Relaxed structures from a DFT study of these cases:
- tetrakis(ethylmethylamido)hafnium adsorbed on a full inhibitor layer of ethanol (bound by EtOH → C2H5O* + ½ H2; 6.7 per nm²) on bare W(110)
- the reaction Hf(NEtMe)4 → C12H31HfN4* + H* (by C-H scission; Hf(NEtMe)4 = tetrakis(ethylmethylamido)hafnium) at a full inhibitor layer of ethanol (bound by EtOH → C2H5O* + ½ H2; 6.7 per nm²) on bare W(110)
- the reaction [C2H5O]* + Hf(NEtMe)4 → NEtMe* + [C2H5O]Hf(NEtMe)3 (Hf(NEtMe)4 = tetrakis(ethylmethylamido)hafnium) at a full inhibitor layer of ethanol (bound by EtOH → C2H5O* + ½ H2; 6.7 per nm²) on bare W(110)
- the reaction Hf(NEtMe)4 → Hf(NEtMe)3* + NEtMe* (Hf(NEtMe)4 = tetrakis(ethylmethylamido)hafnium) at a full inhibitor layer of ethanol (bound by EtOH → C2H5O* + ½ H2; 6.7 per nm²) on bare W(110)
- tetrakis(ethylmethylamido)hafnium adsorbed on a full inhibitor layer of ethanol (bound by EtOH → C2H5O* + ½ H2; 6.7 per nm²), less one molecule per cell, on bare W(110)
- the reaction Hf(NEtMe)4 → C12H31HfN4* + H* (by C-H scission; Hf(NEtMe)4 = tetrakis(ethylmethylamido)hafnium) at a full inhibitor layer of ethanol (bound by EtOH → C2H5O* + ½ H2; 6.7 per nm²), less one molecule per cell, on bare W(110)
- the reaction [C2H5O]* + Hf(NEtMe)4 → NEtMe* + [C2H5O]Hf(NEtMe)3 (Hf(NEtMe)4 = tetrakis(ethylmethylamido)hafnium) at a full inhibitor layer of ethanol (bound by EtOH → C2H5O* + ½ H2; 6.7 per nm²), less one molecule per cell, on bare W(110)
- the reaction Hf(NEtMe)4 → Hf(NEtMe)3* + NEtMe* (Hf(NEtMe)4 = tetrakis(ethylmethylamido)hafnium) at a full inhibitor layer of ethanol (bound by EtOH → C2H5O* + ½ H2; 6.7 per nm²), less one molecule per cell, on bare W(110)

They can include metastable forms and reference structures, such as a clean host or a free molecule. Learned potentials proposed many of the starting structures, and made any amorphous part.

A slab (C32H82HfN4O10W84), relaxed in r2SCAN+rVV10 with the first 42 atoms held:
213
Lattice="12.9382 0 0 -5.9863 11.47 0 0 0 32.5" pbc="T T F"
W 3.862 0.273 6
W 11.586 0.819 6
W 6.373 1.365 6
W 1.159 1.912 6
W 8.883 2.458 6
W 3.669 3.004 6
W -1.545 3.55 6
W 6.179 4.096 6
W 0.965 4.643 6
W 8.69 5.189 6
W 3.476 5.735 6
W -1.738 6.281 6
W 5.986 6.827 6
W 0.772 7.374 6
W 8.497 7.92 6
W 3.283 8.466 6
W -1.931 9.012 6
W 5.793 9.558 6
W 0.579 10.104 6
W -4.635 10.651 6
W 3.09 11.197 6
W 0 0 8.235
W 7.724 0.546 8.235
W 2.51 1.092 8.235
W 10.235 1.639 8.235
W 5.021 2.185 8.235
W -0.193 2.731 8.235
W 7.531 3.277 8.235
W 2.317 3.823 8.235
W 10.042 4.37 8.235
W 4.828 4.916 8.235
W -0.386 5.462 8.235
W 7.338 6.008 8.235
W 2.124 6.554 8.235
W -3.09 7.101 8.235
W 4.635 7.647 8.235
W -0.579 8.193 8.235
W 7.145 8.739 8.235
W 1.931 9.285 8.235
W -3.283 9.832 8.235
W 4.441 10.378 8.235
W -0.772 10.924 8.235
W 8.89 2.463 10.447
W 3.862 0.268 10.488
W 11.578 0.809 10.481
W 6.375 1.376 10.463
W 1.158 1.917 10.471
W 3.663 3.008 10.496
W -1.548 3.549 10.474
W 6.192 4.106 10.455
W 0.961 4.644 10.482
W 8.695 5.197 10.477
W 3.484 5.75 10.489
W -1.731 6.293 10.464
W 5.989 6.835 10.476
W 0.765 7.378 10.469
W 8.502 7.91 10.475
W 3.285 8.467 10.472
W -1.931 9.011 10.479
W 5.77 9.528 10.522
W 0.572 10.09 10.464
W -4.636 10.647 10.463
W 3.09 11.182 10.48
W 7.716 0.568 12.523
W 0.058 0.061 12.609
W 5.102 2.208 12.636
W -0.285 2.708 12.641
W 10.038 4.38 12.551
W 4.807 4.922 12.599
W 2.175 6.513 12.593
W -0.542 8.145 12.644
W 7.12 8.676 12.607
W -3.215 9.851 12.643
W 2.419 1.026 12.656
W 10.241 1.674 12.688
W 7.485 3.283 12.679
W 2.345 3.743 12.715
W -0.347 5.472 12.682
W 7.338 6.026 12.66
W -3.087 7.117 12.688
W 1.922 9.297 12.68
W 4.302 10.376 12.724
W -0.804 10.954 12.678
W 4.641 7.682 12.884
O 3.12 5.174 14.088
O 6.506 10.131 14.096
O 10.177 0.32 14.317
O 4.998 0.903 14.286
O 2.544 2.332 14.322
O -0.081 4.079 14.31
O 7.28 4.633 14.344
O -3.458 8.552 14.321
O 0.645 8.819 14.331
O 4.744 7.727 14.821
H 8.199 0.18 14.909
H -1.969 4.162 15.116
H 1.066 6.96 15.098
H 6.737 1.533 15.193
H 0.802 1.655 15.171
H 9.125 4.394 15.223
H -1.68 9.012 15.261
H -4.859 10.694 15.271
C 9.213 0.218 15.356
C -0.945 3.928 15.44
C 8.159 4.867 15.443
H 6.701 7.471 15.405
C 7.101 10.229 15.41
C 5.736 1.169 15.475
C 1.768 2.068 15.494
C 3.059 5.268 15.53
H 8.345 5.94 15.512
C 0.839 7.973 15.463
C -2.722 8.788 15.521
H 4.955 4.262 15.614
H 5.685 6.074 15.584
H -0.946 2.874 15.741
C 5.691 7.158 15.703
H 2.871 0.267 15.804
H 9.288 2.31 15.773
H 2.025 5.059 15.811
H 3.283 6.308 15.759
H 7.265 9.216 15.781
H 0.245 10.584 15.763
H 2.877 8.533 15.868
H 3.357 10.722 15.852
H 12.102 0.572 16.002
H 5.236 1.992 15.991
H 1.569 3.012 16.007
H -2.473 6.704 15.955
H -0.119 7.913 15.993
H -3.134 9.684 16
C 4.036 4.336 16.203
H -0.45 5.854 16.242
C 9.332 1.367 16.323
H 3.636 3.336 16.306
C -0.163 11.41 16.345
C 2.477 1.089 16.404
C 1.921 8.469 16.391
C 6.246 11.021 16.359
C -2.82 7.609 16.458
H 5.261 10.566 16.451
C -0.544 4.826 16.587
H 7.298 3.297 16.652
C 7.6 4.34 16.748
H -1.144 11.117 16.721
H -3.851 7.456 16.783
H 1.67 9.44 16.816
H 10.27 1.323 16.879
H 3.314 1.54 16.938
H 8.513 1.342 17.045
H 0.399 4.518 17.041
H 1.78 0.692 17.146
H 6.737 4.917 17.081
C 5.409 7.536 17.143
H 6.476 0.127 17.204
H 4.293 4.717 17.195
H 2.027 7.76 17.22
H -2.206 7.776 17.348
H 5.446 8.617 17.285
H -1.311 4.794 17.366
H 6.71 11.043 17.351
H 8.372 4.402 17.52
H 4.423 7.19 17.459
H 6.156 7.084 17.8
H -0.365 2.307 17.902
H 10.3 3.055 18.318
H 7.923 9.265 18.254
H 4.407 10.595 18.515
H 2.648 10.736 18.574
H 3.436 9.18 18.906
C -0.258 2.261 18.997
H 8.135 7.685 19.023
C 3.515 10.263 19.065
H 0.53 1.536 19.214
C 8.124 8.762 19.203
H 0.091 3.251 19.329
C 10.403 2.873 19.4
H 8.679 1.565 19.478
H -3.812 9.045 19.531
N 11.437 1.886 19.643
H 8.318 3.266 19.799
H 10.707 3.843 19.835
H 6.091 8.756 19.909
C 9.049 2.471 19.96
C 7.07 9.113 20.248
H 1.759 8.522 20.349
H -3.971 11.22 20.3
N 6.959 10.529 20.543
N 3.614 10.636 20.463
H 1.566 10.981 20.747
Hf 11.293 0.225 20.832
H 9.097 2.282 21.038
C -4.751 11.104 21.064
H 7.302 8.554 21.173
C 2.395 10.418 21.212
C 1.987 8.951 21.326
H 1.046 0.633 21.478
H 2.789 8.362 21.776
H 1.094 8.85 21.947
H -4.329 10.495 21.88
H 11.116 2.953 22.232
H 2.532 10.838 22.213
N 11.211 0.919 22.756
H 4.644 9.717 22.959
C 11.122 2.32 23.121
H 6.397 9.886 23.124
C 5.442 10.076 23.618
H 10.208 2.533 23.697
H -0.965 2.629 23.745
C 11.259 0.081 23.941
H 10.338 0.222 24.531
H 5.408 9.478 24.53
H 12.086 0.404 24.597

A slab (C32H82HfN4O10W84), relaxed in r2SCAN+rVV10 with the first 42 atoms held:
213
Lattice="12.9382 0 0 -5.9863 11.47 0 0 0 32.5" pbc="T T F"
W 3.862 0.273 6
W 11.586 0.819 6
W 6.373 1.365 6
W 1.159 1.912 6
W 8.883 2.458 6
W 3.669 3.004 6
W -1.545 3.55 6
W 6.179 4.096 6
W 0.965 4.643 6
W 8.69 5.189 6
W 3.476 5.735 6
W -1.738 6.281 6
W 5.986 6.827 6
W 0.772 7.374 6
W 8.497 7.92 6
W 3.283 8.466 6
W -1.931 9.012 6
W 5.793 9.558 6
W 0.579 10.104 6
W -4.635 10.651 6
W 3.09 11.197 6
W 0 0 8.235
W 7.724 0.546 8.235
W 2.51 1.092 8.235
W 10.235 1.639 8.235
W 5.021 2.185 8.235
W -0.193 2.731 8.235
W 7.531 3.277 8.235
W 2.317 3.823 8.235
W 10.042 4.37 8.235
W 4.828 4.916 8.235
W -0.386 5.462 8.235
W 7.338 6.008 8.235
W 2.124 6.554 8.235
W -3.09 7.101 8.235
W 4.635 7.647 8.235
W -0.579 8.193 8.235
W 7.145 8.739 8.235
W 1.931 9.285 8.235
W -3.283 9.832 8.235
W 4.441 10.378 8.235
W -0.772 10.924 8.235
W 6.191 4.106 10.449
W 3.865 0.268 10.495
W 11.577 0.814 10.483
W 6.37 1.362 10.455
W 1.162 1.919 10.465
W 8.899 2.474 10.453
W 3.67 3.013 10.506
W -1.541 3.554 10.478
W 0.964 4.645 10.483
W 8.711 5.208 10.479
W 3.484 5.749 10.488
W -1.733 6.285 10.47
W 5.982 6.838 10.467
W 0.766 7.374 10.473
W 8.509 7.919 10.471
W 3.285 8.466 10.47
W -1.933 9.012 10.49
W 5.77 9.533 10.512
W 0.571 10.086 10.463
W -4.639 10.653 10.463
W 3.093 11.18 10.477
W 7.723 0.551 12.522
W 0.059 0.068 12.609
W 2.414 1.035 12.65
W -0.292 2.726 12.638
W 7.494 3.229 12.605
W 9.995 4.418 12.629
W 4.858 4.919 12.637
W 7.333 6.064 12.608
W 2.185 6.504 12.591
W -0.525 8.144 12.645
W 7.118 8.699 12.591
W 10.244 1.662 12.692
W 5.128 2.222 12.664
W 2.348 3.759 12.691
W -0.391 5.47 12.689
W -3.075 7.189 12.711
W 1.926 9.298 12.682
W -3.211 9.864 12.666
W 4.307 10.369 12.726
W -0.791 10.969 12.696
W 4.633 7.679 12.878
O 8.215 4.583 14.052
O 3.154 5.18 14.089
O 6.519 10.124 14.091
O 10.218 0.299 14.323
O 5.034 0.918 14.315
O 2.535 2.335 14.309
O -0.144 4.079 14.329
O 0.661 8.837 14.342
O -3.34 8.503 14.384
O 4.716 7.708 14.818
H 8.265 0.213 14.981
H -2.045 4.006 15.12
H 6.802 1.502 15.194
H 0.807 1.636 15.169
H 1.037 6.988 15.151
H -4.819 10.668 15.239
H -1.636 9.272 15.258
C 9.289 0.178 15.393
H 6.669 7.507 15.39
C 7.147 10.192 15.39
C 5.795 1.172 15.493
C 1.766 2.07 15.484
C -0.999 3.898 15.455
C 7.993 4.424 15.463
C 2.953 5.25 15.52
H 5.724 6.054 15.466
H -1.941 7.549 15.522
C 0.866 8.019 15.493
C -2.417 8.535 15.478
H 6.909 4.405 15.609
H 8.385 3.449 15.749
H 1.899 5.014 15.675
C 5.677 7.13 15.668
H 7.334 9.172 15.724
H 2.889 0.283 15.817
H -0.895 2.865 15.805
H 3.913 3.361 15.768
H 3.128 6.288 15.799
H 2.94 8.512 15.831
H 0.258 10.579 15.799
H 3.413 10.652 15.828
H 9.727 2.197 15.907
H 8.296 6.506 15.874
H 5.33 2.014 16.014
H 1.55 3.015 15.989
H 12.147 0.501 16.071
H 9.731 5.521 16.116
H -0.065 8.016 16.067
C 8.648 5.541 16.235
H -0.755 5.902 16.186
C 3.843 4.308 16.294
C 2.504 1.122 16.401
C 9.497 1.265 16.423
H 4.848 4.702 16.435
C 1.993 8.502 16.373
C 6.311 10.939 16.388
C -0.131 11.42 16.375
H 5.336 10.467 16.495
C -0.692 4.88 16.562
C -3.069 8.839 16.809
H 1.786 9.495 16.77
H -3.484 9.846 16.846
H -1.118 11.155 16.758
H 3.346 1.603 16.897
H 8.597 1.409 17.026
H 0.303 4.723 16.982
H -3.863 8.128 17.04
H 10.32 1.043 17.101
C 5.392 7.397 17.132
H 6.516 0.13 17.228
H 1.826 0.744 17.171
H 2.089 7.822 17.227
H 3.411 4.131 17.284
H 8.412 5.45 17.3
H 5.374 8.468 17.343
H -1.415 4.763 17.372
H 4.433 6.977 17.438
H 6.806 10.933 17.364
H -2.312 8.761 17.596
H 6.174 6.943 17.746
H -0.498 2.237 17.909
H 10.258 3.017 18.411
H 4.315 10.731 18.531
H 7.496 9.061 18.692
H 2.552 10.71 18.667
C -0.29 2.17 18.987
H 3.49 9.234 18.954
H 0.432 1.361 19.123
C 3.481 10.32 19.111
H 0.21 3.105 19.279
C 10.401 2.893 19.497
H 7.896 7.584 19.581
C 7.871 8.675 19.642
N 11.439 1.905 19.744
H -1.344 4.699 19.738
H -4.038 9.019 19.764
H 9.446 2.504 19.875
H 9.858 4.958 19.892
C 10.67 4.262 20.12
H -4.138 11.261 20.355
N 3.606 10.693 20.508
H 2.323 8.2 20.577
H 5.976 8.714 20.659
C 6.981 9.127 20.793
H 1.541 10.574 20.864
N 6.855 10.567 20.919
Hf 11.224 0.311 21.033
H -2.175 4.182 21.205
C -4.831 11.241 21.208
C 2.49 10.244 21.321
H 0.973 0.82 21.487
C 2.441 8.731 21.523
H 7.375 8.708 21.736
H 3.364 8.384 21.995
H 9.541 2.301 22.085
H -4.302 10.775 22.054
H 1.601 8.454 22.164
H 2.56 10.733 22.297
N 10.813 0.858 22.957
C 9.879 1.964 23.071
H 8.98 1.674 23.637
H 10.321 2.835 23.576
H 5.583 9.793 23.669
H 7.027 10.806 23.706
C 6.082 10.601 24.21
C 11.193 0.368 24.265
H 10.282 0.139 24.843
H 11.711 1.161 24.832
H 6.304 10.248 25.219

A slab (C20H50O10W84), relaxed in r2SCAN+rVV10 with the first 42 atoms held:
164
Lattice="12.9382 0 0 -5.9863 11.47 0 0 0 25" pbc="T T F"
W 3.862 0.273 6
W 11.586 0.819 6
W 6.373 1.365 6
W 1.159 1.912 6
W 8.883 2.458 6
W 3.669 3.004 6
W -1.545 3.55 6
W 6.179 4.096 6
W 0.965 4.643 6
W 8.69 5.189 6
W 3.476 5.735 6
W -1.738 6.281 6
W 5.986 6.827 6
W 0.772 7.374 6
W 8.497 7.92 6
W 3.283 8.466 6
W -1.931 9.012 6
W 5.793 9.558 6
W 0.579 10.104 6
W -4.635 10.651 6
W 3.09 11.197 6
W 0 0 8.235
W 7.724 0.546 8.235
W 2.51 1.092 8.235
W 10.235 1.639 8.235
W 5.021 2.185 8.235
W -0.193 2.731 8.235
W 7.531 3.277 8.235
W 2.317 3.823 8.235
W 10.042 4.37 8.235
W 4.828 4.916 8.235
W -0.386 5.462 8.235
W 7.338 6.008 8.235
W 2.124 6.554 8.235
W -3.09 7.101 8.235
W 4.635 7.647 8.235
W -0.579 8.193 8.235
W 7.145 8.739 8.235
W 1.931 9.285 8.235
W -3.283 9.832 8.235
W 4.441 10.378 8.235
W -0.772 10.924 8.235
W 8.895 2.473 10.448
W 3.86 0.272 10.488
W 11.576 0.81 10.478
W 6.371 1.366 10.461
W 1.164 1.914 10.462
W 3.675 3.007 10.492
W -1.537 3.567 10.479
W 6.205 4.124 10.453
W 0.978 4.656 10.472
W 8.705 5.206 10.479
W 3.487 5.74 10.494
W -1.735 6.284 10.469
W 5.987 6.82 10.468
W 0.747 7.352 10.477
W 8.483 7.893 10.502
W 3.269 8.452 10.474
W -1.945 9.015 10.471
W 5.774 9.528 10.512
W 0.564 10.091 10.455
W -4.635 10.648 10.47
W 3.094 11.198 10.463
W 7.72 0.54 12.528
W 0.062 0.028 12.643
W 5.125 2.204 12.64
W -0.236 2.704 12.552
W 7.565 3.266 12.576
W 10.034 4.389 12.6
W 4.855 4.899 12.607
W 2.107 6.514 12.641
W -0.547 8.166 12.597
W 7.085 8.716 12.618
W 1.947 9.335 12.611
W 2.424 1.039 12.659
W 10.231 1.643 12.716
W 2.318 3.769 12.684
W -3.079 7.126 12.683
W -3.203 9.843 12.653
W 4.31 10.375 12.669
W -0.806 10.928 12.688
W -0.421 5.412 12.848
W 7.335 5.983 12.866
W 4.648 7.697 12.856
O 3.148 5.16 14.063
O 1.184 8.004 14.069
O 6.772 10.158 14.233
O 10.363 0.252 14.323
O 5.044 0.909 14.313
O 2.409 2.388 14.327
O -3.329 8.497 14.37
O -0.202 5.4 14.778
O 7.352 5.836 14.794
O 4.564 7.584 14.773
H 0.594 1.677 15.003
H 2.547 11.242 15.103
H 6.882 0.592 15.185
H -1.44 8.297 15.161
C 1.379 2.379 15.325
H 8.996 4.69 15.251
H -2.154 9.898 15.322
H -4.494 10.786 15.26
C 5.961 1.15 15.387
H 6.237 2.21 15.385
H 0.914 3.37 15.354
H -2.032 6.032 15.449
C -2.376 8.824 15.392
C 9.529 0.071 15.462
C 3.178 5.098 15.511
C 1.531 8.043 15.478
H 2.616 8.137 15.496
C 7.487 10.288 15.473
H 4.323 3.292 15.574
H 5.287 4.789 15.574
H 0.808 10.054 15.576
H 9.115 2.161 15.707
C 8.28 5.372 15.743
H 6.369 7.618 15.725
H 2.23 4.675 15.842
C -1.089 5.64 15.846
H 5.389 9.089 15.816
H 7.709 9.279 15.812
H 3.246 6.124 15.855
H 1.247 7.072 15.887
C 5.352 8.003 15.861
H -1.707 3.591 15.953
C 4.379 4.312 15.952
H 3.932 10.689 16.032
H 8.848 6.236 16.1
H 12.358 0.543 16.151
C 0.883 9.183 16.227
C 9.452 1.314 16.315
H -0.657 6.411 16.502
C 6.719 11.053 16.53
H 7.1 3.768 16.594
C -1.342 4.368 16.629
H -0.111 8.936 16.591
C 5.368 0.758 16.721
H 2.369 1.003 16.656
H 10.422 1.563 16.749
C 1.918 1.997 16.684
H -0.989 11.202 16.701
C -2.825 8.496 16.804
C 7.62 4.673 16.915
H 5.853 10.505 16.897
H 4.545 1.417 16.991
H 2.669 2.708 17.027
H 4.438 4.281 17.044
H -2.919 7.425 16.973
H 8.738 1.163 17.131
H -0.428 4.013 17.11
H -3.772 8.97 17.055
H 1.5 9.453 17.089
C 4.813 7.581 17.215
H 1.104 1.987 17.411
H -2.092 4.539 17.404
H 6.901 5.328 17.411
H 4.833 6.5 17.35
H 3.792 7.935 17.379
H -5.559 11.23 17.382
H 6.134 0.83 17.498
H -2.078 8.877 17.507
H 8.383 4.384 17.641
H 5.445 8.023 17.991

A slab (C32H82HfN4O10W84), relaxed in r2SCAN+rVV10 with the first 42 atoms held:
213
Lattice="12.9382 0 0 -5.9863 11.47 0 0 0 32.5" pbc="T T F"
W 3.862 0.273 6
W 11.586 0.819 6
W 6.373 1.365 6
W 1.159 1.912 6
W 8.883 2.458 6
W 3.669 3.004 6
W -1.545 3.55 6
W 6.179 4.096 6
W 0.965 4.643 6
W 8.69 5.189 6
W 3.476 5.735 6
W -1.738 6.281 6
W 5.986 6.827 6
W 0.772 7.374 6
W 8.497 7.92 6
W 3.283 8.466 6
W -1.931 9.012 6
W 5.793 9.558 6
W 0.579 10.104 6
W -4.635 10.651 6
W 3.09 11.197 6
W 0 0 8.235
W 7.724 0.546 8.235
W 2.51 1.092 8.235
W 10.235 1.639 8.235
W 5.021 2.185 8.235
W -0.193 2.731 8.235
W 7.531 3.277 8.235
W 2.317 3.823 8.235
W 10.042 4.37 8.235
W 4.828 4.916 8.235
W -0.386 5.462 8.235
W 7.338 6.008 8.235
W 2.124 6.554 8.235
W -3.09 7.101 8.235
W 4.635 7.647 8.235
W -0.579 8.193 8.235
W 7.145 8.739 8.235
W 1.931 9.285 8.235
W -3.283 9.832 8.235
W 4.441 10.378 8.235
W -0.772 10.924 8.235
W 6.204 4.128 10.441
W 3.277 8.464 10.45
W 3.856 0.275 10.484
W 11.557 0.802 10.487
W 6.374 1.375 10.454
W 1.151 1.904 10.473
W 8.906 2.464 10.471
W 3.666 3.007 10.49
W -1.551 3.546 10.5
W 0.963 4.644 10.459
W 8.713 5.204 10.493
W 3.485 5.745 10.48
W -1.729 6.293 10.467
W 5.991 6.821 10.462
W 0.752 7.36 10.473
W 8.49 7.896 10.5
W -1.939 9.011 10.479
W 5.778 9.53 10.5
W 0.565 10.095 10.451
W -4.639 10.64 10.469
W 3.095 11.21 10.464
W 7.733 0.544 12.53
W 2.188 6.498 12.546
W 0.021 0.038 12.65
W 5.122 2.221 12.621
W -0.263 2.689 12.566
W 7.541 3.264 12.586
W 10.057 4.451 12.6
W 4.878 4.902 12.601
W -0.52 8.157 12.637
W 7.086 8.74 12.616
W 1.895 9.328 12.632
W -3.202 9.848 12.644
W 2.407 1.037 12.656
W 2.327 3.745 12.678
W -3.052 7.137 12.697
W 4.295 10.377 12.655
W -0.815 10.957 12.659
W -0.375 5.433 12.813
W 7.331 6.032 12.845
W 4.628 7.701 12.851
W 10.229 1.611 13.13
H 9.079 3.209 13.662
O 3.153 5.171 14.032
O 6.863 10.12 14.249
O 5.01 0.913 14.256
O 2.496 2.363 14.316
O 0.816 8.743 14.334
O -3.233 8.497 14.368
O 4.262 11.316 14.495
O -0.114 5.172 14.733
O 7.298 6.007 14.763
O 4.587 7.667 14.763
H 6.888 1.295 15.003
H -1.319 8.654 15.147
H -4.335 10.757 15.126
H 0.839 1.465 15.154
C 10.545 2.463 15.225
H 11.064 3.427 15.207
H 1.115 6.889 15.194
H 2.51 7.957 15.196
H 2.33 11.322 15.22
C 1.429 7.921 15.346
H 3.159 9.78 15.273
C 5.871 1.098 15.378
C 1.569 2.244 15.404
C -2.341 8.952 15.401
H -2.348 10.047 15.377
C -5.245 10.21 15.414
C 3.295 10.85 15.448
H 1.003 3.18 15.485
H 4.571 3.498 15.501
C 3.202 5.123 15.48
H 5.345 5.093 15.57
H 9.128 5.55 15.561
H 11.236 1.755 15.696
H 8.716 3.482 15.703
H 7.986 9.195 15.667
H 0.093 10.478 15.682
H 2.328 4.57 15.812
H 3.128 6.149 15.83
C 8.196 6.069 15.837
H -0.872 6.761 15.784
H 6.334 7.743 15.812
H 5.368 9.214 15.788
H 8.598 1.764 15.943
H 5.559 2.001 15.908
C 4.494 4.501 15.916
H -1.76 5.263 15.944
C -0.75 5.679 15.883
C 5.314 8.131 15.876
H 8.459 7.116 15.987
C 9.267 2.612 16.092
H 12.463 0.294 16.305
C -0.145 11.364 16.268
H 2.838 0.972 16.588
C 7.045 10.882 16.6
C 2.298 1.918 16.688
C 1.109 8.396 16.749
H -1.127 11.233 16.73
C -2.672 8.492 16.812
H 3.019 2.693 16.943
H -2.583 7.412 16.933
H 1.493 9.398 16.923
C 3.678 11.077 16.899
H 4.538 4.435 17.008
H 7.31 4.451 16.957
H 0.039 8.396 16.955
H 6.579 0.014 17.064
H 10.108 0.583 17.061
C 0.051 5.349 17.129
C 7.595 5.495 17.102
H 1.028 5.825 17.102
H -3.667 8.796 17.136
H 6.379 10.221 17.149
H 0.212 4.275 17.219
C 4.686 7.753 17.203
H 4.636 6.674 17.344
H 3.683 8.166 17.302
H 4.363 10.319 17.267
H -5.107 11.194 17.289
H 6.713 6.058 17.406
H 1.586 1.831 17.512
N 9.454 2.741 17.544
H -1.493 3.411 17.468
H 1.583 7.733 17.474
H -1.956 8.966 17.49
H 2.777 11.029 17.52
H 10.256 4.719 17.633
C 10.489 3.683 17.914
H 8.322 5.537 17.917
H 5.087 1.665 17.992
H -0.471 5.694 18.025
H 5.297 8.163 18.013
H 11.741 1.262 18.405
H 6.026 3.097 18.353
C 5.633 2.172 18.8
H 10.655 3.69 19.001
H -0.324 11.028 19.065
N 6.762 1.357 19.225
Hf 8.604 2.241 19.337
H 0.13 0.604 19.369
C 12.116 1.135 19.421
H 3.882 3.221 19.52
C 6.367 0.061 19.743
H -0.638 2.125 19.844
H 6.615 4.58 19.83
H 1.254 10.883 19.848
C 4.636 2.526 19.9
H 5.043 10.804 19.892
C 11.132 0.363 20.279
H 4.111 1.639 20.257
H 7.721 5.873 20.253
N 9.834 1.002 20.376
N 8.463 3.922 20.528
C 7.368 4.874 20.569
H 5.881 0.121 20.726
H 5.136 2.991 20.751
H 9.958 5.332 21.056
H 11.554 0.26 21.29
H 10.403 3.629 21.276
C 9.578 4.34 21.357
C 9.144 0.631 21.603
H 8.17 1.134 21.676
H 2.964 11.02 21.664
C 6.693 5.012 21.933
H 5.802 5.638 21.858
H 6.398 4.032 22.316
H 9.318 4.402 22.422
H 9.72 0.921 22.493
H 7.357 5.472 22.666
